Relaxed surfaces of KTe27Sc24 (P-62m)

Miller indices refer to the conventional cell with roughly a = 7.2 Å, c = 32.2 Å. A slab's termination, or an adsorbate's site, needn't be the most stable one. Unless it was free, the lattice is the bulk crystal's, which may come from another functional.

A (0001) slab (2 K, 48 Sc and 54 Te atoms), relaxed in r2SCAN+rVV10:
104
Lattice="7.1486 0 0 0 12.3817 0 0 0 47.9778" pbc="T T F"
K 7.146 0 7.994
Te 4.776 4.123 10.249
Te 4.776 8.259 10.249
Te 4.715 0 10.289
Te 1.207 2.095 10.292
Te 1.207 6.191 10.251
Te 1.207 10.286 10.292
Sc 2.413 4.167 11.838
Sc 5.97 6.191 11.799
Sc 2.413 8.215 11.838
Sc 2.353 0 11.897
Sc 5.944 2.085 11.856
Sc 5.944 10.297 11.856
Te 7.125 0 13.668
Te 3.567 2.072 13.669
Te 0.01 4.134 13.666
Te 3.599 6.191 13.68
Te 0.01 8.247 13.666
Te 3.567 10.31 13.669
Sc 4.756 0 15.38
Sc 1.189 2.055 15.38
Sc 4.772 4.114 15.385
Sc 1.195 6.191 15.385
Sc 4.772 8.268 15.385
Sc 1.189 10.327 15.38
Te 2.38 0 17.115
Te 5.957 2.059 17.115
Te 2.383 4.124 17.11
Te 5.957 6.191 17.11
Te 2.383 8.258 17.11
Te 5.957 10.323 17.115
Sc 4.762 0 18.837
Sc 1.19 2.064 18.834
Sc 4.765 4.127 18.831
Sc 1.191 6.191 18.829
Sc 4.765 8.255 18.831
Sc 1.19 10.318 18.834
Te 3.573 6.191 20.549
Te 7.147 0 20.552
Te 3.573 2.065 20.552
Te 7.147 4.129 20.55
Te 7.147 8.253 20.55
Te 3.573 10.317 20.552
Sc 4.764 0 22.261
Sc 1.189 2.064 22.261
Sc 4.764 4.128 22.26
Sc 1.19 6.191 22.26
Sc 4.764 8.253 22.26
Sc 1.189 10.317 22.261
Te 2.381 0 23.988
Te 5.955 2.064 23.989
Te 2.381 4.127 23.989
Te 5.955 6.191 23.989
Te 2.381 8.255 23.989
Te 5.955 10.318 23.989
Sc 4.765 0 25.718
Sc 1.19 2.063 25.718
Sc 4.764 4.126 25.717
Sc 1.189 6.191 25.717
Sc 4.764 8.255 25.717
Sc 1.19 10.319 25.718
Te 7.147 0 27.429
Te 3.573 2.062 27.427
Te 7.147 4.126 27.426
Te 3.573 6.191 27.426
Te 7.147 8.256 27.426
Te 3.573 10.32 27.427
Sc 4.766 0 29.149
Sc 1.19 2.064 29.147
Sc 4.764 4.127 29.143
Sc 1.188 6.191 29.141
Sc 4.764 8.255 29.143
Sc 1.19 10.318 29.147
Te 2.383 0 30.868
Te 5.957 2.067 30.868
Te 2.383 4.132 30.863
Te 5.955 6.191 30.863
Te 2.383 8.25 30.863
Te 5.957 10.315 30.868
Sc 4.769 0 32.593
Sc 1.198 2.077 32.593
Sc 4.763 4.136 32.598
Sc 1.182 6.191 32.597
Sc 4.763 8.246 32.598
Sc 1.198 10.305 32.593
Te 0.025 0 34.298
Te 3.584 2.057 34.312
Te 7.141 4.119 34.309
Te 3.551 6.191 34.31
Te 7.141 8.262 34.309
Te 3.584 10.325 34.312
Sc 5.987 2.024 36.14
Sc 2.369 4.106 36.122
Sc 5.927 6.191 36.081
Sc 2.369 8.276 36.122
Sc 5.987 10.358 36.14
Sc 2.396 0 36.179
Te 4.781 0 37.726
Te 1.202 2.068 37.729
Te 4.781 4.096 37.686
Te 1.141 6.191 37.689
Te 4.781 8.286 37.686
Te 1.202 10.314 37.729
K 3.572 6.191 39.984

A (11-20) slab (3 K, 72 Sc and 81 Te atoms), relaxed in r2SCAN+rVV10 with the first 76 atoms held:
156
Lattice="12.3817 0 0 0 32.4178 0 0 0 28.6663" pbc="T T F"
Te 0 2.5 12.517
Sc 0 7.61 12.543
Sc 4.125 7.61 12.547
Sc 8.257 7.61 12.547
Sc 0 11.058 12.545
Sc 4.127 11.058 12.546
Sc 8.255 11.058 12.546
Sc 0 14.483 12.546
Sc 4.127 14.483 12.546
Sc 8.254 14.483 12.546
Sc 0 17.934 12.546
Sc 4.127 17.934 12.546
Sc 8.254 17.934 12.546
Sc 0 21.36 12.545
Sc 4.127 21.36 12.546
Sc 8.255 21.36 12.546
Sc 0 24.808 12.543
Sc 4.125 24.808 12.547
Sc 8.257 24.808 12.547
Te 0 29.918 12.517
Te 4.103 2.5 12.56
Te 8.279 2.5 12.56
Te 4.103 29.918 12.56
Te 8.279 29.918 12.56
Sc 2.05 4.076 13.745
Sc 6.191 4.076 13.722
Sc 10.332 4.076 13.745
Te 2.063 9.339 13.738
Te 6.191 9.339 13.736
Te 10.319 9.339 13.738
Te 2.064 16.209 13.737
Te 6.191 16.209 13.737
Te 10.318 16.209 13.737
Te 2.063 23.079 13.738
Te 6.191 23.079 13.736
Te 10.319 23.079 13.738
Sc 2.05 28.341 13.745
Sc 6.191 28.341 13.722
Sc 10.332 28.341 13.745
K 0 0 14.929
Te 0 5.903 14.929
Te 4.127 5.895 14.929
Te 8.254 5.895 14.929
Te 0 12.775 14.929
Te 4.127 12.775 14.929
Te 8.254 12.775 14.929
Te 0 19.643 14.929
Te 4.127 19.642 14.929
Te 8.254 19.642 14.929
Te 0 26.515 14.929
Te 4.127 26.523 14.929
Te 8.254 26.523 14.929
Te 2.088 2.5 16.134
Te 6.191 2.5 16.092
Te 10.293 2.5 16.134
Sc 2.066 7.61 16.122
Sc 6.191 7.61 16.117
Sc 10.315 7.61 16.122
Sc 2.064 11.058 16.12
Sc 6.191 11.058 16.119
Sc 10.317 11.058 16.12
Sc 2.063 14.483 16.12
Sc 6.191 14.483 16.12
Sc 10.318 14.483 16.12
Sc 2.063 17.934 16.12
Sc 6.191 17.934 16.12
Sc 10.318 17.934 16.12
Sc 2.064 21.36 16.12
Sc 6.191 21.36 16.119
Sc 10.317 21.36 16.12
Sc 2.066 24.808 16.122
Sc 6.191 24.808 16.117
Sc 10.315 24.808 16.122
Te 2.088 29.918 16.134
Te 6.191 29.918 16.092
Te 10.293 29.918 16.134
Te 2.053 2.945 8.714
Te 10.329 2.945 8.714
Te 6.191 2.971 8.709
Te 6.191 29.447 8.709
Te 2.053 29.473 8.714
Te 10.329 29.473 8.714
K 0 0 9.29
Sc 4.117 4.025 10.189
Sc 8.265 4.025 10.189
Sc 0 4.068 10.165
Sc 0 28.35 10.165
Sc 4.117 28.393 10.189
Sc 8.265 28.393 10.189
K 6.191 0 10.698
Te 2.065 6.048 11.248
Te 10.317 6.048 11.248
Te 2.065 26.37 11.248
Te 10.317 26.37 11.248
Te 6.191 6.045 11.253
Te 2.064 12.77 11.291
Te 6.191 12.769 11.291
Te 10.318 12.77 11.291
Te 2.064 19.648 11.291
Te 6.191 19.649 11.291
Te 10.318 19.648 11.291
Te 6.191 26.373 11.253
Sc 0 4.247 17.133
Sc 4.16 4.239 17.132
Sc 8.222 4.239 17.132
Sc 0 28.17 17.133
Sc 4.16 28.179 17.132
Sc 8.222 28.179 17.132
Te 0 9.351 17.186
Te 4.128 9.352 17.187
Te 8.254 9.352 17.187
Te 0 16.209 17.233
Te 4.127 16.209 17.234
Te 8.255 16.209 17.234
Te 0 23.067 17.186
Te 4.128 23.066 17.187
Te 8.254 23.066 17.187
Te 2.068 5.78 18.63
Te 6.191 5.789 18.642
Te 10.314 5.78 18.63
Te 2.064 12.771 18.553
Te 6.191 12.771 18.553
Te 10.318 12.771 18.553
Te 2.064 19.646 18.553
Te 6.191 19.647 18.553
Te 10.318 19.646 18.553
Te 2.068 26.637 18.63
Te 6.191 26.629 18.642
Te 10.314 26.637 18.63
Sc 0 7.697 19.45
Sc 0 24.72 19.45
Sc 4.122 7.702 19.453
Sc 8.26 7.702 19.453
Sc 4.122 24.716 19.453
Sc 8.26 24.716 19.453
Sc 0 10.908 19.578
Sc 4.127 10.91 19.58
Sc 8.254 10.91 19.58
Sc 0 14.608 19.591
Sc 4.127 14.607 19.591
Sc 8.254 14.607 19.591
Sc 0 17.81 19.591
Sc 4.127 17.811 19.591
Sc 8.254 17.811 19.591
Sc 0 21.51 19.578
Sc 4.127 21.508 19.58
Sc 8.254 21.508 19.58
Te 2.062 9.288 20.873
Te 6.191 9.287 20.871
Te 10.32 9.288 20.873
Te 2.064 16.209 20.943
Te 6.191 16.209 20.942
Te 10.318 16.209 20.943
Te 2.062 23.13 20.873
Te 6.191 23.131 20.871
Te 10.32 23.13 20.873

A (11-21) slab (3 K, 72 Sc and 81 Te atoms), relaxed in r2SCAN+rVV10 with the first 86 atoms held:
156
Lattice="12.3817 0 0 6.1909 32.6143 0 0 0 29.6867" pbc="T T F"
Te 4.127 18.741 12.055
Te 8.254 18.741 12.055
Te 12.382 18.741 12.056
Sc 2.064 10.077 12.299
Sc 6.191 10.077 12.298
Sc 10.317 10.077 12.299
Sc 4.141 3.006 12.726
Sc 8.241 3.006 12.726
Sc 12.382 3.009 12.703
Sc 6.191 13.482 12.675
Sc 10.318 13.482 12.674
Sc 14.445 13.482 12.674
Te 8.254 25.58 12.81
Te 12.382 25.571 12.809
Te 16.509 25.58 12.81
Sc 6.191 16.912 13.053
Sc 10.318 16.912 13.052
Sc 14.445 16.912 13.052
Te 4.128 8.238 13.295
Te 8.254 8.238 13.295
Te 12.382 8.238 13.294
Sc 6.191 20.317 13.427
Sc 10.317 20.317 13.428
Sc 14.446 20.317 13.428
K 12.382 31.439 13.456
Sc 6.191 23.745 13.803
Sc 10.315 23.745 13.807
Sc 14.448 23.745 13.807
Te 4.127 15.067 14.048
Te 8.255 15.067 14.048
Te 12.382 15.067 14.048
Te 2.064 4.684 14.102
Te 6.191 4.693 14.103
Te 10.318 4.684 14.102
Te 6.191 28.827 14.338
Te 10.293 28.822 14.38
Te 14.47 28.822 14.38
Te 8.254 21.895 14.801
Te 12.382 21.896 14.8
Te 16.51 21.895 14.801
Te 4.103 1.178 14.928
Te 8.279 1.178 14.928
Te 12.382 1.183 14.886
Te 6.191 11.523 14.856
Te 10.318 11.523 14.856
Te 14.445 11.523 14.856
Sc 8.241 27.125 15.385
Sc 12.382 27.128 15.362
Sc 16.522 27.125 15.385
Sc 4.125 6.258 15.475
Sc 8.257 6.258 15.475
Sc 12.382 6.258 15.471
Te 6.191 18.35 15.608
Te 10.318 18.349 15.608
Te 14.445 18.349 15.608
Sc 4.127 9.685 15.852
Sc 8.255 9.685 15.852
Sc 12.382 9.686 15.851
Sc 4.127 13.09 16.227
Sc 8.254 13.09 16.227
Sc 12.382 13.09 16.227
Sc 2.05 2.615 16.279
Sc 6.191 2.617 16.255
Sc 10.332 2.615 16.279
Te 6.191 25.18 16.361
Te 10.318 25.188 16.362
Te 14.445 25.188 16.362
Sc 4.127 16.521 16.605
Sc 8.254 16.521 16.605
Sc 12.382 16.521 16.606
Te 2.063 7.846 16.848
Te 6.191 7.846 16.846
Te 10.319 7.846 16.848
Sc 4.127 19.926 16.981
Sc 8.255 19.926 16.981
Sc 12.382 19.926 16.98
K 6.191 31.047 17.008
Sc 8.257 23.353 17.36
Sc 12.382 23.353 17.356
Sc 16.506 23.353 17.36
Te 6.191 14.675 17.601
Te 10.318 14.675 17.6
Te 14.446 14.675 17.6
Te 4.127 4.293 17.654
Te 8.254 4.293 17.654
Te 12.382 4.301 17.655
Te 4.111 2.64 7.542
Te 8.271 2.64 7.542
Te 12.382 2.24 7.728
Sc 6.191 3.393 9.146
Sc 2.06 3.307 9.208
Sc 10.322 3.307 9.208
K 6.191 31.706 9.62
Te 8.254 28.804 10.427
Te 16.51 28.804 10.427
Te 4.122 5.226 10.533
Te 8.26 5.226 10.533
Te 12.382 5.221 10.486
Te 12.382 28.996 10.615
Te 4.127 11.913 11.239
Te 8.254 11.913 11.239
Te 12.382 11.913 11.24
Te 6.191 1.59 11.342
Te 2.086 1.53 11.426
Te 10.296 1.53 11.426
Sc 6.191 27.605 11.801
Sc 10.324 27.643 11.829
Sc 14.44 27.643 11.829
Sc 2.059 6.579 12.029
Sc 6.191 6.578 12.027
Sc 10.322 6.579 12.029
Te 8.256 28.334 18.101
Te 12.382 28.322 18.059
Te 16.508 28.334 18.101
Te 6.191 21.492 18.241
Te 10.319 21.49 18.242
Te 14.444 21.49 18.242
Te 4.128 11.113 18.486
Te 8.254 11.113 18.486
Te 12.382 11.113 18.484
Sc 6.191 26.46 18.807
Sc 10.339 26.481 18.8
Sc 14.425 26.481 18.8
Sc 2.063 5.976 18.899
Sc 6.191 5.976 18.898
Sc 10.318 5.976 18.899
Te 4.127 17.938 19.213
Te 8.254 17.938 19.213
Te 12.382 17.938 19.213
Sc 2.064 9.163 19.371
Sc 6.191 9.161 19.371
Sc 10.318 9.163 19.371
Sc 6.191 12.811 19.751
Sc 10.319 12.81 19.75
Sc 14.445 12.81 19.75
Sc 6.191 16.017 20.105
Sc 10.318 16.018 20.105
Sc 14.445 16.018 20.105
Te 8.26 24.803 20.107
Te 12.382 24.797 20.111
Te 16.503 24.803 20.107
Sc 6.191 19.654 20.449
Te 4.127 7.397 20.477
Te 8.254 7.397 20.477
Te 12.382 7.399 20.476
Sc 10.318 19.651 20.451
Sc 14.445 19.651 20.451
Sc 6.191 22.826 20.709
Sc 10.315 22.821 20.712
Sc 14.448 22.821 20.712
Te 4.127 14.268 21.259
Te 8.255 14.268 21.259
Te 12.382 14.269 21.259
Te 4.128 21.091 21.939
Te 8.254 21.091 21.939
Te 12.382 21.091 21.94

A (0001) slab (1 K, 24 Sc and 27 Te atoms), relaxed in r2SCAN+rVV10 with the first 39 atoms held:
52
Lattice="7.1486 0 0 -3.5743 6.1909 0 0 0 45.4776" pbc="T T F"
Sc 4.763 0 12.889
Sc 1.193 2.066 12.889
Sc -2.381 4.125 12.889
Te 2.382 0 14.619
Te -1.191 2.063 14.619
Te 2.383 4.128 14.619
Sc 4.765 0 16.338
Sc 1.192 2.064 16.338
Sc -2.382 4.127 16.338
Te 0 0 18.055
Te 3.574 2.064 18.055
Te 0 4.127 18.055
Sc 4.766 0 19.763
Sc 1.191 2.063 19.763
Sc -2.383 4.127 19.763
Te 2.383 0 21.489
Te -1.192 2.064 21.489
Te 2.383 4.127 21.489
Sc 4.766 0 23.214
Sc 1.191 2.063 23.214
Sc -2.383 4.127 23.214
Te 0 0 24.923
Te 3.574 2.064 24.922
Te 0 4.127 24.922
Sc 4.765 0 26.64
Sc 1.192 2.064 26.64
Sc -2.382 4.127 26.64
Te 2.382 0 28.359
Te -1.191 2.063 28.359
Te 2.383 4.128 28.359
Sc 4.763 0 30.088
Sc 1.193 2.066 30.088
Sc -2.381 4.125 30.088
Te 0 0 31.794
Te 3.574 2.064 31.803
Te 0 4.127 31.803
Sc 2.367 0 33.621
Sc -1.184 2.05 33.621
Sc 2.391 4.141 33.621
Te 4.765 0 7.747
Te 1.192 2.064 7.747
Te -2.382 4.126 7.747
Sc 2.381 0 9.28
Sc -1.191 2.062 9.28
Sc 2.384 4.129 9.28
Te 0 0 11.168
Te 3.574 2.064 11.164
Te 0 4.127 11.164
Te 4.715 0 35.23
Te 1.217 2.108 35.23
Te -2.357 4.083 35.23
K 0 0 37.408

A (20-21) slab (4 K, 96 Sc and 108 Te atoms), relaxed in r2SCAN+rVV10 with the first 94 atoms held:
208
Lattice="7.1486 0 0 3.5743 65.1305 0 0 0 29.4892" pbc="T T F"
Sc 4.766 46.689 12
Sc 2.391 3.664 12.052
Te 3.574 26.207 12.118
Te 7.149 5.476 12.211
Te 9.532 48.407 12.164
Sc 5.965 28.018 12.277
Sc 4.766 50.124 12.328
Sc 4.767 7.183 12.372
Te 2.383 8.904 12.539
Te 8.354 29.584 12.465
Te 7.149 51.825 12.491
Sc 4.766 10.616 12.701
Sc 4.765 53.534 12.654
Te 9.53 55.246 12.818
Te 7.149 12.325 12.865
Te 8.354 34.561 12.94
Sc 4.766 14.026 13.028
Sc 4.763 56.967 12.982
Sc 5.965 36.134 13.052
Te 7.149 58.666 13.144
Te 2.383 15.743 13.191
Te 3.574 37.943 13.238
Sc 9.516 60.484 13.318
Sc 4.766 17.461 13.356
Sc 8.342 39.65 13.404
Te 7.149 19.161 13.518
Te 4.737 62.053 13.468
Te 5.958 41.371 13.565
Sc 4.766 20.871 13.681
Sc 8.34 43.083 13.73
K 7.149 64.542 13.705
Te 2.383 22.582 13.846
Te 1.163 1.9 13.943
Te 3.574 44.792 13.892
Sc 4.767 24.304 14.006
Sc 5.942 3.469 14.093
Sc 8.34 46.493 14.055
Te 7.149 26.01 14.172
Te 5.957 48.21 14.219
Te 3.574 5.288 14.266
Sc 1.188 6.987 14.429
Sc 2.391 27.82 14.358
Sc 8.34 49.928 14.383
Te 4.78 29.392 14.47
Te 3.574 51.628 14.545
Te 5.956 8.708 14.593
Sc 8.34 53.338 14.709
Sc 1.191 10.419 14.756
Te 3.574 12.128 14.919
Te 4.78 34.37 14.945
Te 5.958 55.05 14.871
Sc 8.342 56.77 15.039
Sc 1.192 13.829 15.082
Sc 2.391 35.935 15.133
Te 5.957 15.547 15.246
Te 3.574 58.478 15.199
Te 7.149 37.747 15.293
Sc 1.192 17.265 15.41
Sc 5.965 60.289 15.359
Sc 4.767 39.454 15.453
Te 8.354 61.855 15.546
Te 3.574 18.966 15.572
Te 2.383 41.175 15.621
Sc 1.191 20.675 15.736
Sc 4.766 42.887 15.783
Te 5.956 22.386 15.899
Te 7.149 44.596 15.947
Te 4.78 1.702 16.022
Sc 2.391 3.275 16.134
Sc 8.337 24.107 16.063
Sc 4.766 46.297 16.109
Te 3.574 25.806 16.225
Te 7.149 5.084 16.32
Te 9.531 48.014 16.273
Sc 5.942 27.625 16.399
Sc 4.766 49.732 16.437
Sc 4.767 6.79 16.485
Te 8.312 29.194 16.549
Te 2.383 8.512 16.646
Te 7.149 51.432 16.599
Sc 4.766 10.223 16.811
K 3.574 31.683 16.787
Sc 4.766 53.142 16.762
Te 9.532 54.853 16.927
Te 7.149 11.933 16.974
Te 8.312 34.171 17.024
Sc 4.766 13.633 17.136
Sc 4.767 56.575 17.088
Sc 5.942 35.74 17.174
Te 2.383 15.351 17.3
Te 3.574 37.559 17.348
Te 7.149 58.282 17.253
Sc 9.539 60.091 17.44
Sc 4.766 17.069 17.464
Te 4.491 3.138 7.325
Te 7.149 6.024 7.965
Sc 2.197 4.194 8.313
Te 2.557 9.321 8.275
Te 8.011 35.27 8.537
Sc 4.834 7.559 8.632
Te 7.049 12.74 8.571
Sc 4.811 10.953 8.946
Te 2.525 16.153 8.908
Te 3.53 38.398 9.008
Te 7.06 19.564 9.221
Sc 4.792 14.406 9.272
Te 6.136 41.771 9.305
Sc 5.761 36.596 9.388
Sc 4.797 17.796 9.591
Te 2.581 22.978 9.568
Te 3.479 45.213 9.644
Sc 5.831 3.842 9.685
Sc 8.417 40.017 9.684
Te 1.065 2.246 9.854
Sc 4.831 21.252 9.933
Te 7.172 26.337 9.915
Sc 8.384 43.418 9.979
Te 6.023 48.601 10.003
Te 4.638 29.443 10.086
Sc 1.278 7.432 10.201
Sc 4.897 24.615 10.227
Sc 8.3 46.834 10.225
Te 3.574 5.673 10.271
Te 3.498 52.027 10.315
Sc 1.213 10.834 10.462
Sc 2.319 28.048 10.493
K 7.015 32.278 10.499
Sc 8.334 50.278 10.49
Te 6.058 9.092 10.623
Te 6.05 55.449 10.661
Sc 1.206 14.246 10.794
Sc 2.205 36.281 10.812
Sc 8.347 53.728 10.813
Te 3.527 12.51 10.911
Te 4.56 34.667 10.924
Te 3.571 58.792 10.975
Sc 1.208 17.668 11.124
Sc 4.841 39.87 11.211
Sc 8.375 57.129 11.156
Te 8.182 61.913 11.174
Te 6.042 15.927 11.266
Te 7.138 38.131 11.298
Sc 1.227 21.082 11.439
Sc 4.795 43.29 11.502
Sc 5.863 60.522 11.518
Te 3.536 19.348 11.56
Te 2.489 41.557 11.66
Te 4.784 2.159 11.809
Sc 8.437 24.478 11.804
Te 6.073 22.758 11.942
Te 7.101 44.97 11.948
Te 7.1 18.787 17.516
Te 6.068 41.001 17.521
Te 4.785 61.619 17.581
Sc 8.428 39.281 17.66
Te 2.482 22.2 17.808
Te 3.534 44.409 17.904
Sc 5.834 3.292 17.96
Sc 4.789 20.463 17.961
Sc 8.37 42.677 18.025
Sc 4.855 23.862 18.243
Te 7.143 25.625 18.151
Te 6.042 47.832 18.199
Sc 1.213 6.629 18.302
Sc 8.356 46.09 18.342
Te 1.01 1.957 18.48
Te 3.558 4.982 18.496
Te 4.642 29.023 18.636
Te 3.53 51.246 18.553
Sc 1.198 10.032 18.651
Sc 2.224 27.462 18.696
Sc 8.356 49.514 18.67
Te 6.047 8.314 18.807
Te 6.073 54.668 18.833
Sc 1.186 13.478 18.974
Sc 2.296 35.699 18.976
Sc 8.373 52.928 19.007
Te 3.498 11.73 19.149
Sc 1.15 16.923 19.24
Sc 4.888 39.152 19.241
Te 3.578 58.097 19.195
Te 4.615 34.306 19.314
Sc 8.429 56.357 19.283
Te 6.023 15.155 19.462
Sc 1.236 20.336 19.488
Te 7.155 37.428 19.547
Sc 4.827 42.504 19.533
Te 8.172 61.587 19.588
Sc 5.827 59.915 19.697
Te 3.478 18.54 19.821
Sc 8.399 23.738 19.789
Te 2.571 40.783 19.898
Sc 4.795 45.963 19.872
K 3.794 63.885 19.899
Sc 5.787 27.059 20.142
Te 6.131 21.97 20.162
Te 7.057 44.195 20.244
Sc 4.795 49.354 20.195
Te 3.551 25.281 20.458
Sc 4.818 52.806 20.509
Te 9.674 47.607 20.557
Sc 4.858 56.211 20.81
Te 7.054 51.022 20.893
Te 8.068 28.194 21.07
Sc 9.366 59.633 21.106
Te 9.724 54.456 21.187
Te 7.134 57.82 21.495
Te 4.477 60.945 21.969
